Relaxed structures: P-3m1 Ho2O2Se(0001) on R-3c AlF3(0001)

7 cells of Ho2O2Se(0001) on 4 of AlF3(0001), with [1-540] along [1-210]; the film is strained by −4.3% and −4.3% in the plane and +3.5% along its normal. The learned potential PET-MAD placed the film on the substrate, for up to three pairs of terminations. DFT then relaxed up to 6 Å on each side of the interface, with the rest of the substrate held and the rest of the film rigid, and the same atoms of each slab alone.

The interface (36 Al, 108 F, 42 Ho, 42 O and 21 Se atoms), relaxed in r2SCAN+rVV10:
249
Lattice="-9.5902 0 0 4.7951 -8.3054 0 0 0 53.76" pbc="T T F"
F -2.363 -6.904 6.764
F -4.76 -2.751 6.764
F 2.723 -6.011 6.973
F 0.325 -1.858 6.973
F 1.335 -8.228 7.361
F -1.063 -4.075 7.361
Al 2.224 -7.052 8.149
Al -0.174 -2.899 8.149
Al -2.379 -6.89 8.374
Al -4.777 -2.737 8.374
F -3.902 -6.656 9.177
F -4.333 -4.217 9.165
F -6.3 -2.504 9.177
F -6.731 -0.065 9.165
F 2.954 -8.279 9.29
F 0.884 -6.622 9.26
F 3.282 -5.855 9.349
F -1.46 -5.789 9.323
F 0.557 -4.127 9.29
F -1.514 -2.469 9.26
F 0.885 -1.702 9.349
F -3.857 -1.637 9.323
Al -4.873 -5.567 10.303
Al 0.04 -5.494 10.328
Al -7.271 -1.414 10.303
Al -2.357 -1.341 10.328
F -0.502 -6.91 11.344
F -3.378 -5.261 11.314
F -5.736 -4.387 11.349
F -2.899 -2.757 11.344
F -5.776 -1.108 11.314
F -8.133 -0.234 11.349
F -5.273 -6.929 11.381
F 1.463 -5.271 11.381
F -0.949 -4.408 11.367
F -7.67 -2.777 11.381
F -0.934 -1.119 11.381
F -3.347 -0.256 11.367
Al -0.01 -8.302 12.391
Al -7.184 -4.154 12.415
Al -2.408 -4.149 12.391
Al -9.582 -0.001 12.415
F -1.441 -8.033 13.446
F 3.354 -8.033 13.446
F -3.839 -7.194 13.446
F 0.956 -7.194 13.446
F -1.913 -5.537 13.446
F 2.882 -5.537 13.446
F -3.839 -3.88 13.446
F 0.956 -3.88 13.446
F -6.236 -3.041 13.446
F -1.441 -3.041 13.446
F -4.311 -1.384 13.446
F 0.484 -1.384 13.446
Al -2.398 -6.921 14.486
Al 2.398 -6.921 14.486
Al -4.795 -2.768 14.486
Al 0 -2.768 14.486
F -0.957 -6.649 15.525
F 3.839 -6.649 15.525
F -3.354 -5.809 15.525
F 1.441 -5.809 15.525
F -5.28 -4.153 15.525
F -0.485 -4.153 15.525
F -3.354 -2.496 15.525
F 1.441 -2.496 15.525
F -5.752 -1.657 15.525
F -0.957 -1.657 15.525
F -7.677 0 15.525
F -2.882 0 15.525
Al -4.795 -5.537 16.566
Al 0 -5.537 16.566
Al -7.193 -1.384 16.566
Al -2.398 -1.384 16.566
F -4.311 -6.921 17.605
F 0.484 -6.921 17.605
F -6.236 -5.264 17.605
F -1.441 -5.264 17.605
F -3.839 -4.425 17.605
F 0.957 -4.425 17.605
F -6.708 -2.768 17.605
F -1.913 -2.768 17.605
F -8.634 -1.112 17.605
F -3.839 -1.112 17.605
F -6.236 -0.273 17.605
F -1.441 -0.273 17.605
Al -2.398 -4.153 18.645
Al 2.398 -4.153 18.645
Al -4.795 0 18.645
Al 0 0 18.645
F -3.354 -8.033 19.685
F 1.441 -8.033 19.685
F -0.957 -7.194 19.685
F 3.839 -7.194 19.685
F -2.882 -5.537 19.685
F 1.913 -5.537 19.685
F -5.752 -3.88 19.685
F -0.957 -3.88 19.685
F -3.354 -3.041 19.685
F 1.441 -3.041 19.685
F -5.28 -1.384 19.685
F -0.485 -1.384 19.685
Al -2.403 -6.912 20.698
Al 2.4 -6.936 20.741
Al -4.806 -2.762 20.744
Al 0.006 -2.765 20.735
F 0.895 -6.71 21.714
F -3.843 -6.597 21.68
F -1.478 -5.754 21.73
F 0.523 -4.181 21.746
F -6.301 -2.473 21.712
F -3.804 -1.671 21.749
F -1.982 -8.251 21.801
F 2.86 -8.302 21.84
F 3.32 -5.803 21.821
F -4.406 -4.142 21.843
F -1.386 -2.468 21.832
F 0.926 -1.633 21.817
Al -0.038 -5.589 22.74
Al -4.758 -5.609 22.83
Al -7.217 -1.344 22.825
Al -2.397 -1.404 22.895
F -5.122 -7.116 23.642
F -5.668 -1.154 23.634
F 1.475 -5.478 23.738
F -2.922 -2.896 23.73
F -0.627 -6.931 23.787
F -0.805 -4.371 23.81
F -7.628 -2.822 23.817
F -3.348 -5.264 23.887
F -3.429 -0.384 23.917
F -5.706 -4.576 24.093
F -1.052 -1.081 24.139
F -8.137 -0.388 24.09
Al 2.297 -4.281 24.643
Al -0.133 -8.286 24.837
Al -2.239 -4.185 24.849
Al -4.815 -8.262 25.147
F 0.821 -7.389 25.9
F -5.457 -6.82 25.894
F -1.881 -5.503 25.851
F -1.959 -2.905 25.911
F -6.094 -0.655 25.864
F 1.418 -4.169 26.001
O 0.327 -0.602 26.77
O -3.951 -4.871 27.538
O -6.563 -2.671 27.581
O -3.28 -1.364 27.581
O 2.289 -6.077 27.727
O -1.174 -7.319 27.765
O -0.465 -3.833 27.766
Ho -1.213 -1.889 28.025
Ho -7.242 -0.683 28.016
Ho 0.903 -7.675 28.225
Ho -5.293 -6.431 28.179
Ho -1.878 -5.37 28.218
Ho 1.574 -4.151 28.334
Ho -4.566 -2.946 28.32
Se 3.004 -8.154 30.126
Se -3.254 -6.979 30.138
Se 0.883 -2.104 30.143
Se -5.932 -4.57 30.248
Se -2.504 -3.36 30.22
Se -5.295 -0.98 30.223
Se 0.201 -5.751 30.271
Ho -1.157 -7.326 32.21
Ho 2.265 -6.143 32.209
Ho -3.893 -4.955 32.21
Ho -0.468 -3.767 32.207
Ho -6.638 -2.576 32.208
Ho -3.213 -1.395 32.201
Ho -9.379 -0.205 32.212
O 0.898 -7.722 32.822
O -5.267 -6.536 32.822
O -1.842 -5.349 32.822
O 1.583 -4.163 32.822
O -4.582 -2.976 32.822
O -1.157 -1.79 32.822
O -7.322 -0.603 32.822
O -1.157 -7.327 34.528
O 2.268 -6.14 34.528
O -3.897 -4.954 34.528
O -0.472 -3.767 34.528
O -6.637 -2.581 34.528
O -3.212 -1.395 34.528
O -9.377 -0.208 34.528
Ho 0.899 -7.722 35.144
Ho -5.266 -6.536 35.144
Ho -1.841 -5.349 35.144
Ho 1.584 -4.163 35.144
Ho -4.582 -2.976 35.144
Ho -1.156 -1.79 35.144
Ho -7.322 -0.603 35.144
Se 2.954 -8.119 37.164
Se -3.211 -6.932 37.164
Se 0.214 -5.746 37.164
Se -5.951 -4.559 37.164
Se -2.526 -3.373 37.164
Se 0.899 -2.186 37.164
Se -5.266 -1 37.164
Ho -1.156 -7.327 39.184
Ho 2.269 -6.141 39.184
Ho -3.896 -4.954 39.184
Ho -0.471 -3.768 39.184
Ho -6.636 -2.581 39.184
Ho -3.211 -1.395 39.184
Ho -9.376 -0.208 39.184
O 0.898 -7.722 39.8
O -5.267 -6.536 39.8
O -1.842 -5.349 39.8
O 1.583 -4.163 39.8
O -4.582 -2.976 39.8
O -1.157 -1.79 39.8
O -7.322 -0.603 39.8
O -1.157 -7.327 41.506
O 2.268 -6.14 41.506
O -3.897 -4.954 41.506
O -0.472 -3.767 41.506
O -6.637 -2.581 41.506
O -3.212 -1.395 41.506
O -9.377 -0.208 41.506
Ho 0.897 -7.723 42.143
Ho -5.269 -6.536 42.143
Ho -1.844 -5.35 42.143
Ho 1.582 -4.163 42.143
Ho -4.584 -2.977 42.143
Ho -1.159 -1.79 42.143
Ho -7.324 -0.604 42.143
Se 2.954 -8.117 44.181
Se -3.211 -6.93 44.181
Se 0.214 -5.744 44.181
Se -5.951 -4.557 44.181
Se -2.526 -3.371 44.181
Se 0.899 -2.184 44.181
Se -5.266 -0.998 44.181
Ho -1.157 -7.326 46.223
Ho 2.268 -6.14 46.223
Ho -3.898 -4.953 46.223
Ho -0.472 -3.767 46.223
Ho -6.638 -2.58 46.223
Ho -3.212 -1.394 46.223
Ho -9.378 -0.207 46.223
O 0.898 -7.721 46.875
O -5.267 -6.535 46.875
O -1.842 -5.348 46.875
O 1.583 -4.162 46.875
O -4.582 -2.975 46.875
O -1.157 -1.788 46.875
O -7.322 -0.602 46.875

The strained slab of P-3m1 Ho2O2Se(0001) alone (42 Ho, 42 O and 21 Se atoms), relaxed in r2SCAN+rVV10:
105
Lattice="-9.5902 0 0 4.7951 -8.3054 0 0 0 33.6" pbc="T T F"
O -1.143 -7.335 7.188
O 2.282 -6.149 7.188
O -3.883 -4.962 7.188
O -0.458 -3.776 7.188
O -6.623 -2.589 7.188
O -3.198 -1.403 7.188
O -9.363 -0.216 7.188
Ho 0.912 -7.731 7.83
Ho -5.253 -6.544 7.83
Ho -1.828 -5.358 7.83
Ho 1.597 -4.171 7.83
Ho -4.568 -2.985 7.83
Ho -1.143 -1.798 7.83
Ho -7.308 -0.612 7.83
Se 2.968 -8.126 9.835
Se -3.198 -6.94 9.835
Se 0.227 -5.753 9.835
Se -5.938 -4.567 9.835
Se -2.513 -3.38 9.835
Se 0.912 -2.194 9.835
Se -5.253 -1.007 9.835
Ho -1.142 -7.335 11.845
Ho 2.283 -6.149 11.844
Ho -3.882 -4.962 11.845
Ho -0.457 -3.776 11.845
Ho -6.622 -2.589 11.844
Ho -3.197 -1.403 11.844
Ho -9.363 -0.216 11.845
O 0.913 -7.731 12.458
O -5.253 -6.544 12.458
O -1.827 -5.358 12.458
O 1.598 -4.171 12.458
O -4.567 -2.985 12.458
O -1.142 -1.798 12.458
O -7.308 -0.612 12.458
O -1.143 -7.335 14.165
O 2.283 -6.149 14.165
O -3.883 -4.963 14.165
O -0.458 -3.776 14.165
O -6.623 -2.59 14.165
O -3.198 -1.403 14.165
O -9.363 -0.217 14.165
Ho 0.913 -7.731 14.781
Ho -5.252 -6.544 14.781
Ho -1.827 -5.358 14.781
Ho 1.598 -4.171 14.781
Ho -4.567 -2.985 14.781
Ho -1.142 -1.799 14.781
Ho -7.307 -0.612 14.781
Se 2.968 -8.127 16.801
Se -3.197 -6.941 16.801
Se 0.228 -5.754 16.801
Se -5.937 -4.568 16.801
Se -2.512 -3.381 16.801
Se 0.914 -2.195 16.801
Se -5.252 -1.008 16.801
Ho -1.142 -7.335 18.821
Ho 2.283 -6.149 18.821
Ho -3.882 -4.963 18.821
Ho -0.457 -3.776 18.821
Ho -6.622 -2.59 18.821
Ho -3.197 -1.403 18.821
Ho -9.362 -0.217 18.821
O 0.913 -7.731 19.436
O -5.253 -6.544 19.436
O -1.827 -5.358 19.436
O 1.598 -4.171 19.436
O -4.567 -2.985 19.436
O -1.142 -1.798 19.436
O -7.308 -0.612 19.436
O -1.143 -7.335 21.143
O 2.283 -6.149 21.143
O -3.883 -4.963 21.143
O -0.458 -3.776 21.143
O -6.623 -2.59 21.143
O -3.198 -1.403 21.143
O -9.363 -0.217 21.143
Ho 0.911 -7.731 21.78
Ho -5.254 -6.545 21.78
Ho -1.829 -5.358 21.78
Ho 1.596 -4.172 21.78
Ho -4.569 -2.986 21.78
Ho -1.144 -1.799 21.78
Ho -7.309 -0.613 21.78
Se 2.969 -8.125 23.818
Se -3.197 -6.939 23.818
Se 0.228 -5.752 23.818
Se -5.937 -4.566 23.818
Se -2.511 -3.379 23.818
Se 0.914 -2.193 23.818
Se -5.252 -1.006 23.818
Ho -1.143 -7.335 25.86
Ho 2.282 -6.148 25.86
Ho -3.883 -4.962 25.86
Ho -0.458 -3.775 25.86
Ho -6.623 -2.589 25.86
Ho -3.198 -1.402 25.86
Ho -9.363 -0.216 25.86
O 0.912 -7.729 26.511
O -5.253 -6.543 26.511
O -1.828 -5.357 26.511
O 1.597 -4.17 26.511
O -4.568 -2.984 26.511
O -1.143 -1.797 26.511
O -7.308 -0.611 26.511

The interface (36 Al, 108 F, 42 Ho, 42 O and 21 Se atoms), relaxed in r2SCAN+rVV10:
249
Lattice="-9.5902 0 0 4.7951 -8.3054 0 0 0 56" pbc="T T F"
F 2.425 -6.735 7.12
F 0.027 -2.582 7.12
Al 2.452 -6.866 8.745
Al 0.054 -2.714 8.745
F -4.001 -6.348 9.397
F -6.399 -2.195 9.397
F 3.098 -8.258 9.505
F 0.938 -6.662 9.513
F -6.295 -5.58 9.546
F -1.356 -5.573 9.468
F 0.7 -4.105 9.505
F -1.46 -2.51 9.513
F -8.692 -1.428 9.546
F -3.754 -1.42 9.468
Al -0.079 -5.516 10.543
Al -2.476 -1.363 10.543
Al -4.809 -5.612 10.647
Al -7.207 -1.459 10.647
F -0.512 -6.894 11.618
F 1.435 -5.284 11.592
F -3.366 -5.192 11.58
F -5.726 -4.38 11.577
F -2.909 -2.741 11.618
F -0.963 -1.131 11.592
F -5.763 -1.04 11.58
F -8.123 -0.228 11.577
F -5.352 -6.941 11.654
F -0.906 -4.34 11.658
F -7.749 -2.789 11.654
F -3.304 -0.188 11.658
Al 0.009 -8.269 12.649
Al -2.388 -4.117 12.649
Al 2.387 -4.186 12.658
Al -0.01 -0.033 12.658
F 3.354 -8.067 13.721
F -1.442 -8.03 13.702
F -3.843 -7.209 13.686
F 0.946 -7.163 13.718
F 2.913 -5.56 13.676
F -1.931 -5.532 13.683
F -3.839 -3.878 13.702
F 0.956 -3.914 13.721
F -6.241 -3.057 13.686
F -1.452 -3.01 13.718
F -4.329 -1.379 13.683
F 0.515 -1.407 13.676
Al -2.398 -6.921 14.745
Al 2.398 -6.921 14.745
Al -4.795 -2.768 14.745
Al 0 -2.768 14.745
F -0.957 -6.649 15.785
F 3.839 -6.649 15.785
F -3.354 -5.809 15.785
F 1.441 -5.809 15.785
F -5.28 -4.153 15.785
F -0.485 -4.153 15.785
F -3.354 -2.496 15.785
F 1.441 -2.496 15.785
F -5.752 -1.657 15.785
F -0.957 -1.657 15.785
F -7.677 0 15.785
F -2.882 0 15.785
Al -4.795 -5.537 16.825
Al 0 -5.537 16.825
Al -7.193 -1.384 16.825
Al -2.398 -1.384 16.825
F -4.311 -6.921 17.865
F 0.484 -6.921 17.865
F -6.236 -5.264 17.865
F -1.441 -5.264 17.865
F -3.839 -4.425 17.865
F 0.957 -4.425 17.865
F -6.708 -2.768 17.865
F -1.913 -2.768 17.865
F -8.634 -1.112 17.865
F -3.839 -1.112 17.865
F -6.236 -0.273 17.865
F -1.441 -0.273 17.865
Al -2.398 -4.153 18.905
Al 2.398 -4.153 18.905
Al -4.795 0 18.905
Al 0 0 18.905
F -3.354 -8.033 19.945
F 1.441 -8.033 19.945
F -0.957 -7.194 19.945
F 3.839 -7.194 19.945
F -2.882 -5.537 19.945
F 1.913 -5.537 19.945
F -5.752 -3.88 19.945
F -0.957 -3.88 19.945
F -3.354 -3.041 19.945
F 1.441 -3.041 19.945
F -5.28 -1.384 19.945
F -0.485 -1.384 19.945
Al -2.398 -6.921 20.985
Al 2.398 -6.921 20.985
Al -4.795 -2.768 20.985
Al 0 -2.768 20.985
F 2.902 -8.286 22.037
F 0.904 -6.73 21.984
F -3.835 -6.638 22.035
F -6.226 -5.781 22.006
F -1.438 -5.846 22.047
F 0.468 -4.188 22.006
F -4.294 -4.144 22.017
F -6.227 -2.489 22.031
F 0.961 -1.664 22.005
F -3.816 -1.649 22.04
F -6.704 -0.012 22.005
F -1.416 -2.495 22.083
Al 0.017 -5.595 23.054
Al -4.778 -5.511 23.073
Al -7.21 -1.38 23.065
Al -2.358 -1.343 23.089
F 1.613 -5.426 23.883
F -7.729 -2.844 24.034
F -8.185 -0.267 24.046
F -5.331 -6.86 24.089
F -3.332 -5.206 24.089
F -1.007 -4.503 24.073
F -5.682 -4.315 24.134
F -5.783 -1.07 24.11
F -3.337 -0.253 24.146
F -2.937 -2.691 24.162
F -0.974 -1.007 24.196
F -0.486 -6.912 24.267
Al 2.402 -4.301 25.055
Al -2.392 -4.05 25.114
Al -4.729 -8.123 25.232
Al -4.731 -0.049 25.174
F 0.713 -4.475 25.775
F -1.176 -3.011 26.006
F -3.736 -7.098 26.116
F 3.078 -5.57 26.11
F 0.592 -1.264 26.174
F 0.981 -7.25 26.31
F 3.429 -7.962 26.43
F -7.208 -3.047 26.367
F -4.987 -1.09 26.439
F -3.227 -4.349 26.507
Al 0.535 -2.931 26.55
Al 2.386 -6.774 27.3
F 1.554 -5.378 27.924
F 0.291 -3.064 28.175
O 2.58 -7.314 29.01
O -3.704 -5.964 29.521
O -6.415 -3.569 29.531
O -2.982 -2.393 29.487
O -5.707 -0.034 29.511
O 0.479 -1.094 29.625
O -0.364 -4.843 29.735
Ho 1.733 -5.095 30.105
Ho -4.356 -3.98 30.092
Ho -0.921 -2.778 30.11
Ho -3.692 -0.472 30.106
Ho -5.023 -7.519 30.174
Ho -1.675 -6.397 30.208
Ho -7.083 -1.596 30.151
Se 0.467 -6.773 32.12
Se -5.769 -5.554 32.108
Se 1.113 -3.181 32.142
Se -5.039 -2.005 32.134
Se -1.64 -0.802 32.119
Se -3.001 -7.944 32.186
Se -2.332 -4.36 32.163
Ho -3.681 -5.953 34.147
Ho -0.26 -4.771 34.139
Ho -6.423 -3.583 34.148
Ho -2.997 -2.4 34.15
Ho 2.483 -7.144 34.152
Ho 0.426 -1.21 34.154
Ho -5.734 -0.025 34.151
O -5.053 -7.539 34.761
O -1.628 -6.352 34.761
O 1.797 -5.166 34.761
O -4.368 -3.979 34.761
O -0.943 -2.793 34.761
O -7.108 -1.606 34.761
O -3.683 -0.42 34.761
O 2.482 -7.143 36.468
O -3.683 -5.957 36.468
O -0.258 -4.77 36.468
O -6.423 -3.584 36.468
O -2.998 -2.397 36.468
O 0.427 -1.211 36.468
O -5.738 -0.025 36.468
Ho -5.052 -7.539 37.084
Ho -1.627 -6.352 37.084
Ho 1.798 -5.166 37.084
Ho -4.367 -3.979 37.084
Ho -0.942 -2.793 37.084
Ho -7.108 -1.606 37.084
Ho -3.682 -0.42 37.084
Se -2.997 -7.935 39.104
Se 0.428 -6.749 39.104
Se -5.737 -5.562 39.104
Se -2.312 -4.376 39.104
Se 1.113 -3.189 39.104
Se -5.052 -2.003 39.104
Se -1.627 -0.816 39.104
Ho 2.483 -7.144 41.124
Ho -3.682 -5.957 41.124
Ho -0.257 -4.771 41.124
Ho -6.422 -3.584 41.124
Ho -2.997 -2.397 41.124
Ho 0.428 -1.211 41.124
Ho -5.737 -0.025 41.124
O -5.053 -7.539 41.739
O -1.628 -6.352 41.739
O 1.797 -5.166 41.739
O -4.368 -3.979 41.739
O -0.943 -2.793 41.739
O -7.108 -1.606 41.739
O -3.683 -0.42 41.739
O 2.482 -7.143 43.446
O -3.683 -5.957 43.446
O -0.258 -4.77 43.446
O -6.423 -3.584 43.446
O -2.998 -2.397 43.446
O 0.427 -1.211 43.446
O -5.738 -0.025 43.446
Ho -5.054 -7.539 44.083
Ho -1.629 -6.353 44.083
Ho 1.796 -5.166 44.083
Ho -4.37 -3.98 44.083
Ho -0.944 -2.793 44.083
Ho -7.11 -1.607 44.083
Ho -3.684 -0.42 44.083
Se -2.997 -7.933 46.121
Se 0.428 -6.747 46.121
Se -5.737 -5.56 46.121
Se -2.312 -4.374 46.121
Se 1.113 -3.187 46.121
Se -5.052 -2.001 46.121
Se -1.627 -0.814 46.121
Ho 2.482 -7.143 48.163
Ho -3.683 -5.956 48.163
Ho -0.258 -4.77 48.163
Ho -6.424 -3.583 48.163
Ho -2.998 -2.397 48.163
Ho 0.427 -1.21 48.163
Ho -5.739 -0.024 48.163
O -5.053 -7.538 48.815
O -1.628 -6.351 48.815
O 1.797 -5.165 48.815
O -4.368 -3.978 48.815
O -0.943 -2.792 48.815
O -7.108 -1.605 48.815
O -3.683 -0.419 48.815
